Relaxed point defects in Ca2IP (R-3m)

Each is one defect in a periodic cell, named by the atoms that it adds and removes. Nearby atoms may have rearranged, and its site needn't be the most stable one. Unless it was free, the lattice is the bulk crystal's, which may come from another functional.

I in place of one P atom (Ca46I24P22, charge +2), relaxed in r2SCAN:
92
Lattice="0 2.4826 14.85 12.9 -2.4826 7.425 10.75 11.1717 0" pbc="T T T"
Ca 2.148 1.247 2.314
Ca 8.594 4.974 2.31
Ca 10.749 8.692 2.301
P 4.304 2.482 3.714
P 8.605 2.497 3.728
P 6.447 6.206 3.712
P 10.753 6.209 3.704
P 12.898 9.93 3.712
Ca 4.3 0.006 5.114
Ca 8.582 0.033 5.132
Ca 6.443 3.73 5.134
Ca 10.756 3.736 5.135
Ca 8.604 7.442 5.111
Ca 12.891 7.447 5.117
Ca 17.182 7.436 5.1
Ca 10.753 11.17 5.125
I 6.437 1.236 7.435
I 10.747 1.232 7.427
I 15.062 1.231 7.418
I 4.281 4.961 7.431
I 8.595 4.972 7.43
I 12.903 4.97 7.424
I 17.214 4.967 7.415
I 15.103 8.657 7.391
I 2.115 1.219 7.503
I 10.75 8.72 7.493
I 19.296 8.721 7.462
Ca 8.345 9.773 9.582
Ca 13.162 9.788 9.592
Ca 10.761 -1.241 9.735
Ca 4.308 2.491 9.705
Ca 8.602 2.481 9.717
Ca 12.895 2.469 9.714
Ca 17.208 2.475 9.717
Ca 6.433 6.169 9.724
Ca 10.747 6.183 9.69
Ca 15.07 6.176 9.718
Ca 19.351 6.201 9.738
Ca 17.219 9.943 9.752
P 8.611 0.003 11.141
P 12.898 -0.003 11.146
P 2.147 3.719 11.146
P 6.438 3.709 11.142
P 10.748 3.73 11.133
P 15.046 3.71 11.12
P 21.503 7.449 11.139
P 8.604 7.452 11.128
P 12.892 7.463 11.126
P 17.191 7.453 11.133
I 10.751 11.171 11.139
P 15.034 11.178 11.15
Ca 10.754 1.245 12.546
Ca 15.057 1.234 12.539
Ca 8.583 4.933 12.54
Ca 12.917 4.948 12.516
Ca 4.318 5.003 12.549
Ca 17.181 4.951 12.527
Ca 19.353 8.689 12.542
Ca 6.492 1.237 12.557
Ca 6.443 8.682 12.569
Ca 15.064 8.676 12.574
Ca 10.747 8.385 12.675
Ca 13.155 12.568 12.694
I 12.905 2.548 14.82
I 6.466 6.21 14.843
I 15.033 6.209 14.844
I 19.286 6.166 14.812
I 8.638 9.948 14.773
I 12.868 9.948 14.779
I 10.751 13.62 14.785
I 4.368 2.519 14.885
I 8.619 2.481 14.856
I 10.746 6.139 14.878
I 17.201 9.932 14.852
I 21.535 9.908 14.922
Ca 12.905 0.303 17.025
Ca 17.16 7.453 17.142
Ca 19.338 11.188 17.126
Ca 6.471 3.738 17.173
Ca 10.733 3.739 17.183
Ca 15.067 3.756 17.16
Ca 12.898 7.444 17.155
Ca 15.048 11.172 17.16
P 19.367 8.685 18.549
P 10.76 1.226 18.575
P 12.902 4.958 18.566
P 17.213 4.98 18.556
P 15.041 8.686 18.561
P 17.211 12.409 18.568
Ca 12.906 2.507 20.01
Ca 15.048 6.206 19.983
Ca 21.24 10.072 20.111

P in place of one I atom (Ca46I22P24, charge -2), relaxed in r2SCAN:
92
Lattice="0 2.4826 14.85 12.9 -2.4826 7.425 10.75 11.1717 0" pbc="T T T"
P 0 0.001 0.001
Ca 1.944 1.122 2.006
Ca 10.751 8.93 2.015
Ca 8.603 4.965 2.297
P 4.274 2.468 3.628
P 10.751 6.235 3.636
P 6.45 -1.24 3.714
P 8.592 2.484 3.712
P 6.448 6.209 3.703
P 12.9 9.934 3.67
Ca 12.86 7.477 5.05
Ca 4.255 0.026 5.052
Ca 8.594 0.005 5.135
Ca 6.41 3.71 5.089
Ca 10.744 3.761 5.104
Ca 8.642 7.474 5.054
Ca 17.194 7.461 5.141
Ca 10.752 11.173 5.059
I 2.136 1.244 7.429
I 6.407 1.253 7.416
I 10.703 1.337 7.415
I 15.099 1.329 7.421
I 4.284 4.949 7.425
I 8.582 5 7.407
I 12.893 5.002 7.422
I 17.195 4.981 7.435
I 10.746 8.711 7.417
I 15.006 8.712 7.431
I 19.246 8.704 7.435
Ca 10.953 -1.359 9.436
Ca 8.595 2.481 9.701
Ca 12.899 2.482 9.71
Ca 17.195 2.484 9.715
Ca 6.441 6.212 9.726
Ca 10.75 6.225 9.724
Ca 15.047 6.223 9.735
Ca 19.347 6.217 9.723
Ca 17.161 9.945 9.74
Ca 4.256 2.456 9.797
Ca 8.601 9.98 9.798
Ca 12.902 9.977 9.805
P 8.619 -0.012 11.056
P 12.9 -0.001 11.098
P 6.452 3.723 11.131
P 10.751 3.729 11.122
P 15.049 3.728 11.132
P 8.6 7.445 11.144
P 17.198 7.45 11.146
P 21.502 7.452 11.101
P 2.148 3.721 11.176
P 12.899 7.444 11.155
P 10.75 11.174 11.179
P 15.03 11.186 11.221
Ca 6.489 1.228 12.537
Ca 10.748 1.196 12.472
Ca 15.049 1.194 12.479
Ca 8.603 4.95 12.542
Ca 19.394 8.717 12.48
Ca 12.9 4.949 12.553
Ca 4.303 4.957 12.554
Ca 17.208 4.961 12.551
Ca 6.454 8.69 12.563
Ca 10.75 8.691 12.566
Ca 15.054 8.693 12.575
Ca 12.697 12.532 12.841
I 4.404 2.469 14.842
I 8.644 2.461 14.846
I 6.454 6.194 14.844
I 21.513 9.929 14.848
I 12.904 2.463 14.86
I 10.756 6.171 14.855
I 15.068 6.174 14.869
I 19.365 6.226 14.851
I 8.551 9.845 14.856
I 12.948 9.836 14.863
I 17.242 9.92 14.862
Ca 6.456 3.712 17.136
Ca 15.056 11.169 17.143
Ca 12.897 0.001 17.218
Ca 10.79 3.697 17.228
Ca 15.007 3.699 17.223
Ca 12.906 7.413 17.173
Ca 17.239 7.464 17.188
Ca 19.395 11.148 17.225
P 10.75 1.24 18.607
P 12.898 4.938 18.641
P 17.201 4.965 18.574
P 15.057 8.689 18.565
P 19.376 8.705 18.648
Ca 15.047 6.209 19.98
Ca 12.899 2.242 20.263
Ca 21.705 10.051 20.271
